Relaxed point defects in Cu2Al2Te3S (C2)

Each is one defect in a periodic cell, named by the atoms that it adds and removes. Nearby atoms may have rearranged, and its site needn't be the most stable one. Unless it was free, the lattice is the bulk crystal's, which may come from another functional.

Be in place of one Al atom (Al11BeCu12S6Te18, charge -1), relaxed in r2SCAN+rVV10:
48
Lattice="3.854 -8.7367 5.2403 3.854 8.7367 5.2403 -5.17 0 10.4581" pbc="T T T"
Te 1.211 4.12 3.869
Te 1.26 -1.631 3.989
Cu -0.685 0.036 4.339
Te 3.837 7.135 5.233
Te 3.889 -4.584 5.353
Cu 1.958 2.953 6.03
Cu 2.018 -2.941 6.077
Te 0.023 1.297 6.485
Be 4.344 -6.114 7.281
Al 4.369 -0.276 7.26
Al 4.364 5.554 7.267
S 2.673 -7.319 7.819
S 2.556 4.246 7.84
S 2.562 -1.573 7.855
Al 0.834 -6.123 8.416
Al 0.754 -0.275 8.442
Al 0.754 5.549 8.436
Te -1.353 -1.601 9.218
Te 5.099 1.291 9.221
Te -1.341 4.214 9.212
Cu 3.197 -2.936 9.602
Cu 3.143 2.917 9.625
Cu -3.295 0.044 9.659
Te 1.269 -4.5 10.466
Te 1.242 1.326 10.482
Te 1.282 7.152 10.466
Cu -0.616 -2.899 11.319
Cu -0.68 2.892 11.339
Cu 5.838 0.042 11.363
Te 3.886 -1.615 11.715
Te 3.876 4.209 11.735
Te -2.695 1.365 11.769
Al 1.78 -6.098 12.498
Al 1.781 -0.286 12.5
Al 1.775 5.545 12.504
S -0.028 -7.39 13.091
S -0.035 -1.566 13.098
S -0.032 4.249 13.087
Al -1.858 -0.24 13.622
Al -1.813 -6.069 13.738
Al -1.881 5.506 13.684
Te 2.551 1.302 14.434
Cu 0.511 -2.936 14.877
Cu 0.582 2.917 14.859
Te -1.318 1.325 15.69
Cu 3.239 0.013 16.555
Te 1.296 -1.62 16.962
Te 1.295 4.203 16.983

One Cu vacancy (Al16Cu15S8Te24), relaxed in r2SCAN+rVV10:
63
Lattice="-5.17 0 10.4581 -18.048 0 10.4355 12.925 -11.6489 -26.1451" pbc="T T T"
Al 7.259 -9.017 -17.718
Te 5.152 -10.355 -16.958
Te 1.317 -10.32 -15.692
Cu 5.867 -11.626 -14.836
Te -2.518 -10.351 -14.448
S 6.462 -10.286 -13.095
Al 4.692 -9.011 -12.512
Te 2.591 -10.353 -11.711
Cu 0.631 -8.748 -11.323
Te -1.268 -10.32 -10.485
Te 5.164 -7.416 -10.449
Cu -3.205 -8.791 -9.601
Cu 3.291 -5.816 -9.604
Te -5.132 -10.451 -9.313
Te 1.343 -7.443 -9.219
Al -7.136 -9.054 -8.468
Al -0.758 -6.109 -8.443
S -8.983 -10.32 -7.871
S -2.571 -7.416 -7.868
Te -6.459 -7.448 -6.502
Te -0.021 -4.53 -6.49
Cu -1.969 -8.739 -6.095
Te -10.281 -7.387 -5.269
Cu -5.743 -8.736 -4.391
Cu 0.693 -5.825 -4.385
Te -1.264 -7.432 -3.993
Al -9.812 -9.016 -3.239
Al -3.35 -6.085 -3.222
S -5.145 -7.402 -2.623
S 1.282 -4.52 -2.594
Al -6.963 -6.104 -2.039
Al -0.507 -3.188 -2.017
Te -9.045 -7.46 -1.263
Te -2.612 -4.523 -1.252
Cu -4.553 -2.892 -0.854
Cu -10.992 -5.844 -0.847
Te -6.437 -4.494 -0.011
Cu -8.329 -2.911 0.845
Te -10.278 -4.526 1.242
Te -3.822 -1.62 1.261
S -14.163 -4.474 2.59
S -7.731 -1.578 2.609
Al -9.537 -6.102 3.193
Al -3.078 -3.164 3.259
Cu -13.559 -5.806 4.353
Cu -7.135 -2.911 4.376
Te -9.045 -4.474 5.214
Cu -10.937 -2.854 6.013
Cu -4.412 -0.03 6.063
Te -12.852 -4.52 6.469
Te -6.398 -1.614 6.473
Al -14.983 -3.196 7.221
Al -8.512 -0.279 7.228
S -10.324 -1.569 7.83
Al -12.14 -0.24 8.393
Te -14.208 -1.63 9.192
Cu -16.15 -0.003 9.59
Te -18.046 -1.58 10.444
Al -17.511 -3.145 12.52
Al -11.088 -0.275 12.483
Al -14.75 -0.318 13.657
Te -16.904 -1.506 14.438
Te -20.539 -1.579 15.686
